Relaxed surfaces of Be2GeO4 (R-3)

Miller indices refer to the conventional cell with roughly a = 12.8 Å, c = 8.4 Å. A slab's termination, or an adsorbate's site, needn't be the most stable one. Unless it was free, the lattice is the bulk crystal's, which may come from another functional.

A (21-31) slab (36 Be, 18 Ge and 72 O atoms), relaxed in r2SCAN:
126
Lattice="7.8806 0 0 0.5743 13.4301 0 0 0 24.8513" pbc="T T F"
O 1.77 1.616 6.936
O 4.945 7.526 7.164
O 7.659 11.576 7.158
O 4.344 2.324 7.41
O 2.167 6.799 7.35
Be 0.934 12.469 7.512
Be 3.13 1.431 7.56
O 7.173 2.994 7.572
O 7.513 7.801 7.622
Be 6.108 8.351 7.604
Be 1.828 5.42 7.74
O 2.322 11.68 7.798
Ge 0.523 1.92 8.079
Ge 3.534 7.52 8.107
Be 6.967 4.308 8.234
Be 2.082 10.158 8.268
O 2.665 4.314 8.378
O 0.082 0.24 8.499
O 5.875 9.695 8.457
Ge 4.266 3.535 8.589
O 0.385 5.23 8.58
O 3.282 9.254 8.559
Ge 7.222 10.792 8.621
O 5.555 4.747 8.764
O 3.137 0.585 8.946
Ge 7.896 6.969 9.047
O 0.805 9.883 9.069
Ge 3.064 12.426 9.233
Be 4.568 9.846 9.404
Be 1.586 4.157 9.568
O 3.781 6.63 9.642
O 1.005 2.699 9.657
O 4.395 11.434 9.778
Be 5.201 5.895 9.942
O 7.001 11.972 9.946
Be 8.248 13.071 10.012
O 6.458 6.93 10.104
O 1.303 7.529 10.119
O 4.108 2.809 10.211
Be 3.564 1.291 10.376
O 1.764 12.284 10.396
Be 1.002 9.098 10.49
Be 2.537 6.576 10.696
Be 5.554 12.12 10.71
O 1.96 5.036 10.84
O 4.821 8.978 10.782
O 4.704 0.295 11.039
O 7.482 0.864 11.035
Be 0.821 1.956 11.086
Be 6.202 8.147 11.167
O 7.438 9.22 11.251
O 2.261 1.219 11.384
O 5.016 5.09 11.372
O 2.152 9.818 11.384
Be 4.563 3.53 11.595
Be 1.962 11.407 11.752
Ge 6.011 1.008 11.978
Ge 3.535 8.9 11.974
O 5.662 11.31 12.131
O 0.549 3.114 12.24
O 3.027 7.223 12.156
O 5.811 2.723 12.265
Ge 1.856 4.262 12.42
Ge 7.173 10.491 12.431
O 0.599 11.64 12.611
O 3.218 12.031 12.586
O 3.368 3.443 12.721
O 6.002 7.531 12.695
Ge 2.444 0.315 12.873
Ge 5.494 5.854 12.877
Be 7.067 3.346 13.1
Be 4.466 11.223 13.256
O 6.194 0.105 13.467
O 6.877 4.935 13.468
O 4.013 9.663 13.479
O 1.591 5.533 13.6
Be 2.828 6.607 13.685
O 0.973 0.459 13.817
O 3.751 1.028 13.812
Be 8.208 12.797 13.765
O 7.069 9.717 14.011
Be 3.476 2.634 14.141
O 4.208 5.775 14.069
Be 6.493 8.178 14.155
Be 8.028 5.655 14.362
Be 4.891 0.032 14.476
O 7.265 2.47 14.455
O 4.922 11.944 14.64
O 7.726 7.224 14.733
O 2.571 7.824 14.747
Be 0.781 1.683 14.84
O 2.029 2.781 14.906
Be 3.828 8.858 14.909
O 4.635 3.319 15.073
O 5.248 8.124 15.21
O 8.025 12.055 15.195
Be 7.444 10.597 15.283
Be 4.461 4.907 15.447
Ge 5.965 2.328 15.618
O 0.344 4.871 15.782
Ge 1.134 7.784 15.805
O 5.318 0.738 15.905
O 3.474 10.007 16.088
Ge 1.807 3.961 16.23
O 5.747 5.499 16.292
O 0.764 9.523 16.271
Ge 4.763 11.219 16.263
O 0.493 1.083 16.352
O 3.154 5.058 16.395
O 6.365 10.439 16.474
Be 6.947 4.596 16.584
Be 2.062 10.446 16.618
Ge 5.495 7.234 16.744
Ge 0.626 12.834 16.772
O 6.707 3.074 17.053
Be 7.201 9.333 17.112
Be 2.922 6.402 17.247
O 1.516 6.953 17.229
Be 0.214 2.285 17.34
O 1.856 11.76 17.279
Be 5.9 13.322 17.291
O 4.685 12.429 17.442
O 6.862 7.954 17.501
O 1.37 3.178 17.693
O 4.084 7.227 17.688
O 7.259 13.138 17.916

A (0001) slab (48 Be, 24 Ge and 96 O atoms), relaxed in r2SCAN:
168
Lattice="12.7512 0 0 6.3756 11.0429 0 0 0 26.6879" pbc="T T F"
O 12.295 1.53 6.985
O 18.03 9.883 6.985
O 7.929 10.673 6.985
Be 11.314 0.293 7.235
Be 0.972 1.098 7.235
Be 6.84 9.652 7.235
O 4.277 0.217 7.924
O 10.425 3.596 7.924
O 4.425 7.231 7.924
O 6.56 1.493 8.337
O 4.389 4.616 8.337
O 8.178 4.934 8.337
O 10.529 0.791 8.443
O 1.796 1.529 8.443
Ge 11.427 2.342 8.411
O 6.802 8.723 8.443
Ge 17.76 8.725 8.411
Ge 9.066 11.018 8.411
Be 5.085 1.341 8.576
Be 9.047 3.734 8.576
Be 4.994 5.968 8.576
Ge 7.508 1.393 9.738
Ge 3.828 3.844 9.738
Ge 7.791 5.806 9.738
Be 10.127 0.065 9.807
Be 1.368 2.24 9.807
O 4.46 2.198 9.808
O 12.471 2.401 9.817
O 8.618 2.764 9.808
O 14.801 3.695 9.769
O 6.049 6.082 9.808
O 10.804 6.092 9.828
O 14.825 6.31 9.828
O 8.551 7.42 9.769
Be 7.631 8.738 9.807
O 17.188 9.6 9.817
O 12.625 9.683 9.828
O 8.595 10.085 9.817
O 14.902 10.97 9.769
Be 14.109 5.026 10.137
Be 10.05 7.354 10.137
Be 14.095 9.705 10.137
O 10.66 0.927 11.126
O 1.849 1.348 11.126
O 6.619 8.768 11.126
O 4.201 0.068 11.201
Be 4.92 1.537 11.221
Be 11.562 2.303 11.232
Be 8.96 3.493 11.221
O 10.592 3.604 11.201
Ge 11.306 5.21 11.2
Be 5.246 6.013 11.221
Ge 15.337 7.186 11.2
O 4.334 7.371 11.201
Be 17.727 8.861 11.232
Ge 11.611 9.69 11.2
Be 8.965 10.922 11.232
O 6.575 1.382 11.271
O 4.285 4.658 11.271
O 8.267 5.003 11.271
O 13.049 4.998 11.282
O 10.555 8.287 11.282
O 14.65 8.802 11.282
Ge 10.158 0.174 12.634
Be 7.497 1.35 12.632
Ge 1.447 2.159 12.634
O 4.43 2.345 12.58
O 12.443 2.265 12.627
O 8.505 2.664 12.58
O 14.911 3.758 12.635
Be 3.796 3.875 12.632
Be 7.834 5.818 12.632
O 6.192 6.034 12.58
O 8.55 7.293 12.635
Ge 7.522 8.71 12.634
O 17.32 9.644 12.627
O 8.491 10.177 12.627
O 14.792 11.035 12.635
Be 13.916 5.068 12.678
O 10.858 6.015 12.708
O 14.864 6.395 12.708
Be 10.182 7.5 12.678
Be 14.156 9.518 12.678
O 12.532 9.675 12.708
O 12.971 5.049 13.98
Be 11.347 5.206 14.01
Be 15.32 7.223 14.01
O 10.638 8.328 13.98
O 14.645 8.709 13.98
Be 11.587 9.656 14.01
O 10.622 1.017 14.108
O 1.946 1.336 14.108
O 6.684 1.416 14.061
Ge 4.928 1.522 14.054
Be 11.63 2.331 14.056
Ge 8.969 3.507 14.054
O 10.711 3.689 14.053
O 4.26 4.546 14.061
O 8.183 5.08 14.061
Ge 5.229 6.014 14.054
O 16.952 7.431 14.053
O 6.559 8.69 14.108
Be 17.669 8.906 14.056
Be 8.955 10.849 14.056
O 10.591 10.965 14.053
O 12.552 2.299 15.417
O 10.852 5.922 15.406
O 14.947 6.437 15.406
O 12.454 9.726 15.406
O 17.236 9.721 15.417
O 8.466 10.066 15.417
O 8.535 0.077 15.487
Be 10.167 0.188 15.467
Be 7.565 1.378 15.456
Be 1.455 2.144 15.467
O 2.175 3.613 15.487
Be 3.787 3.802 15.456
Ge 13.892 5.034 15.488
Be 7.775 5.863 15.456
O 8.417 7.353 15.487
Ge 10.165 7.538 15.488
Be 7.505 8.711 15.467
Ge 14.197 9.513 15.488
O 4.527 2.333 15.562
O 8.467 2.754 15.562
O 6.133 5.956 15.562
Be 11.407 5.019 16.551
Be 15.453 7.37 16.551
Be 11.394 9.698 16.551
O 10.509 0.917 16.879
O 6.656 1.28 16.87
Be 5.007 1.441 16.881
O 1.916 1.483 16.879
Be 8.999 3.616 16.881
O 10.6 3.753 16.919
O 4.156 4.638 16.87
O 12.877 5.04 16.86
O 8.315 5.124 16.87
Be 5.12 5.986 16.881
O 16.952 7.303 16.919
O 10.678 8.413 16.86
O 6.702 8.642 16.879
O 14.699 8.632 16.86
O 10.702 11.029 16.919
Ge 11.619 2.288 16.95
Ge 17.711 8.918 16.95
Ge 8.924 10.879 16.95
Be 14.041 2.34 18.112
Be 7.757 8.756 18.112
Be 16.455 10.99 18.112
O 4.58 2.152 18.245
O 8.598 2.89 18.245
O 5.949 6.001 18.245
Ge 7.7 1.339 18.277
Ge 3.685 3.705 18.277
Ge 7.742 5.999 18.277
O 12.567 2.188 18.351
O 17.324 9.789 18.351
O 8.363 10.108 18.351
O 8.702 0.085 18.764
O 2.099 3.464 18.764
O 8.327 7.493 18.764
Be 5.403 2.583 19.453
Be 7.812 3.388 19.453
Be 5.911 5.072 19.453
O 6.832 2.151 19.703
O 4.822 4.05 19.703
O 7.472 4.841 19.703

A (01-12) slab (36 Be, 18 Ge and 72 O atoms), relaxed in r2SCAN:
126
Lattice="7.8806 0 0 0 12.7512 0 0 0 26.216" pbc="T T F"
O 7.802 6.693 6.951
O 2.364 1.628 7.539
Be 7.314 5.477 7.498
O 1.58 8.952 7.511
O 5.61 10.388 7.518
O 2.775 11.439 7.498
Be 3.03 0.28 7.634
Be 5.753 8.966 8.039
Be 1.775 10.343 8.042
O 4.712 4.39 8.204
Ge 0.561 7.764 8.188
O 4.503 8.141 8.288
Ge 4.379 11.204 8.34
O 4.431 0.224 8.363
O 7.444 4.549 8.638
O 7.545 12.644 8.688
Be 3.562 5.058 8.948
O 7.015 8.541 8.878
Be 7.539 1.353 8.997
Ge 2.357 2.528 9.002
O 2.187 4.306 8.964
O 6.162 2.073 9.059
Ge 5.935 3.788 9.241
O 1.079 6.669 9.54
Be 4.908 1.107 9.582
Be 0.843 5.039 9.626
O 1.404 10.63 9.558
O 0.869 1.991 9.778
Ge 4.168 7.807 9.924
O 4.039 10.754 10.037
Ge 0.048 11.645 10.017
O 3.696 2.134 10.121
O 3.952 6.055 10.086
Be 6.82 8.942 10.432
O 2.672 8.538 10.477
O 6.617 10.582 10.487
Be 2.573 10.158 10.561
O 5.414 0.189 10.868
O 5.8 4.274 10.92
Be 1.468 7.549 10.908
O 5.466 8.251 11.042
Be 5.251 11.268 11.024
O 0.531 4.539 11.175
Be 0.741 1.498 11.313
Be 4.529 5.219 11.352
O 0.2 8.467 11.36
O 0.58 12.606 11.428
Be 3.426 2.581 11.712
O 3.308 4.206 11.743
O 7.226 2.206 11.791
Be 7.07 3.832 11.846
O 2.282 10.646 12.111
O 1.997 1.957 12.246
O 1.94 6.679 12.249
Ge 5.922 1.134 12.26
Ge 1.816 4.935 12.302
O 5.001 6.167 12.579
Be 5.192 7.796 12.576
O 5.053 10.941 12.607
Be 1.069 11.638 12.666
O 4.55 2.091 12.792
Ge 7.878 8.96 13.027
O 3.778 8.429 13.108
O 7.687 10.698 13.108
Ge 3.586 10.167 13.189
O 6.914 4.284 13.424
O 6.463 0.209 13.637
Be 2.515 7.489 13.55
O 6.412 8.186 13.609
Be 6.273 11.331 13.64
Ge 1.768 1.44 13.914
O 1.587 4.418 13.97
Ge 5.542 5.242 13.956
O 1.644 12.448 13.967
O 1.302 8.481 14.105
Be 4.395 2.543 14.37
O 4.239 4.169 14.425
O 0.276 2.17 14.473
Be 0.158 3.795 14.504
O 3.004 6.521 14.788
Be 6.936 1.157 14.864
Be 2.843 4.878 14.903
O 3.384 10.66 14.856
O 3.053 1.837 15.041
Be 6.214 7.859 15.192
O 5.999 10.876 15.174
O 5.664 2.102 15.296
O 6.05 6.187 15.348
Be 2.116 11.578 15.308
O 4.848 8.545 15.729
Be 1.011 8.969 15.655
O 0.912 10.589 15.739
Be 4.644 10.185 15.784
O 7.512 0.32 16.13
O 7.769 4.242 16.095
Ge 3.536 7.482 16.199
O 7.426 8.372 16.179
Ge 7.297 11.32 16.292
O 2.715 4.385 16.438
Be 2.741 1.337 16.59
Be 6.557 5.269 16.634
O 2.18 8.496 16.658
O 2.505 12.458 16.676
Ge 5.53 2.587 16.975
Ge 1.227 3.848 17.214
O 5.303 4.303 17.157
Be 3.926 5.023 17.219
Be 0.022 1.318 17.268
O 1.397 2.07 17.252
O 4.449 10.586 17.338
O 3.919 6.483 17.528
O 4.02 1.827 17.578
O 7.034 6.152 17.853
Ge 7.086 7.923 17.876
O 6.961 10.986 17.928
O 6.753 1.986 18.012
Ge 3.023 11.363 18.028
Be 1.809 8.784 18.174
Be 5.711 10.161 18.177
Be 0.554 6.095 18.582
Be 4.15 0.898 18.718
O 1.22 4.748 18.677
O 0.809 7.688 18.718
O 5.855 8.739 18.698
O 2.004 10.175 18.705
O 3.662 12.433 19.265

A (3-1-21) slab (36 Be, 18 Ge and 72 O atoms), relaxed in r2SCAN:
126
Lattice="7.8806 0 0 -0.5743 13.4301 0 0 0 25.6112" pbc="T T F"
O -0.41 10.933 6.973
O 4.96 6.833 7.263
O 0.288 1.716 7.358
O 2.224 10.871 7.355
Be 0.831 11.593 7.381
Be 7.152 9.633 7.522
Be 4.573 8.196 7.742
O 5.646 9.312 8.04
Be 1.303 2.555 8.25
O 1.234 4.034 8.248
O 0.429 8.679 8.177
O 4.036 0.148 8.435
Ge 7.014 1.192 8.439
Ge 1.962 9.587 8.439
O 5.942 4.299 8.573
Ge 5.413 5.915 8.64
O 3.245 8.374 8.591
O 0.668 12.664 8.619
O 5.967 12.974 8.652
Be 4.469 12.538 8.788
Be 0.2 7.441 9.107
Ge 2.584 0.113 9.349
O 1.981 1.771 9.49
O 1.452 6.571 9.522
O 6.654 6.969 9.454
Be 7.254 12.333 9.539
Ge 5.477 10.016 9.649
O 4.214 11.235 9.623
Ge 1.212 4.824 9.756
O 4.063 6.039 9.833
Be 2.967 7.206 9.764
O 6.769 2.104 9.872
Be 6.353 3.769 9.972
O 7.007 10.81 9.981
O 1.73 10.273 10.066
O 7.593 4.61 10.661
Be 2.905 11.173 10.703
O 2.475 4.08 10.755
Be 0.325 10.081 10.838
Be 6.442 7.643 10.905
O 5.267 8.794 10.876
O 2.385 12.729 10.897
O 7.291 13.263 10.927
Be 2.191 2.502 10.978
Be 3.859 4.9 10.972
O 5.115 3.833 11.054
O 0.033 8.455 11.06
Be 7.378 1.395 11.242
O 2.828 7.965 11.222
O 3.392 1.745 11.816
O 0.765 2.264 11.778
Be 3.983 8.879 11.896
O 3.498 10.436 12.038
Be 7.444 5.34 12.101
O 6.315 6.538 12.084
Ge 1.309 7.729 12.053
Be 3.158 0.203 12.277
O 6.176 1.408 12.346
Ge 4.868 2.597 12.256
O 0.422 10.818 12.282
Ge -0.064 12.502 12.437
O 3.657 5.592 12.467
O 1.025 6.049 12.468
O 1.788 0.02 13.144
O 3.846 12.993 13.143
Ge 4.935 6.541 13.174
O 7.15 4.204 13.265
Be 2.287 5.409 13.334
O 4.449 8.224 13.329
Ge 0.577 3.015 13.355
Be 5.882 0.272 13.511
O 6.436 12.504 13.527
O 1.373 8.607 13.573
Ge 3.562 11.313 13.558
Be 0.888 10.163 13.715
O 4.68 3.349 13.834
O 2.053 3.868 13.796
Be 5.948 4.218 14.369
O 2.043 11.077 14.389
Be 1.586 0.712 14.639
O 0.33 1.779 14.557
Be 3.254 3.11 14.633
O 4.838 10.587 14.551
O 5.461 5.779 14.684
O 2.486 6.313 14.714
O -0.396 10.249 14.735
Be 6.31 11.4 14.706
Be 4.546 8.961 14.774
O 5.733 1.002 14.95
O 2.97 1.532 14.856
Be 1.966 7.87 14.908
O 3.141 8.77 15.545
Be 6.973 1.844 15.639
O 5.745 8.232 15.631
O 6.557 3.508 15.739
Be 1.904 11.837 15.847
O 0.808 13.003 15.778
Ge 4.233 0.788 15.855
O 0.657 7.807 15.988
Ge 7.274 9.026 15.962
O 3.464 3.841 16.121
Be 5.497 6.709 16.073
O 3.419 12.472 16.089
O 6.097 12.074 16.158
Ge 2.861 5.499 16.262
Be 4.671 11.601 16.505
Be 0.402 6.504 16.823
O 7.384 1.313 17.038
O 6.785 6.068 16.96
O 4.203 6.378 16.992
O 1.626 10.669 17.02
Ge -0.542 13.127 16.971
Ge 6.312 4.421 17.173
O 1.409 5.464 17.176
Ge 2.909 9.455 17.172
O 4.211 1.578 17.364
Be 4.142 3.058 17.361
O 4.442 10.363 17.434
O 7.106 9.73 17.571
Be 0.298 10.846 17.869
Be 5.599 9.409 18.09
Be 4.04 7.45 18.23
O 5.157 3.896 18.253
O 2.647 8.171 18.256
O -0.089 12.209 18.348
O 5.281 8.11 18.638
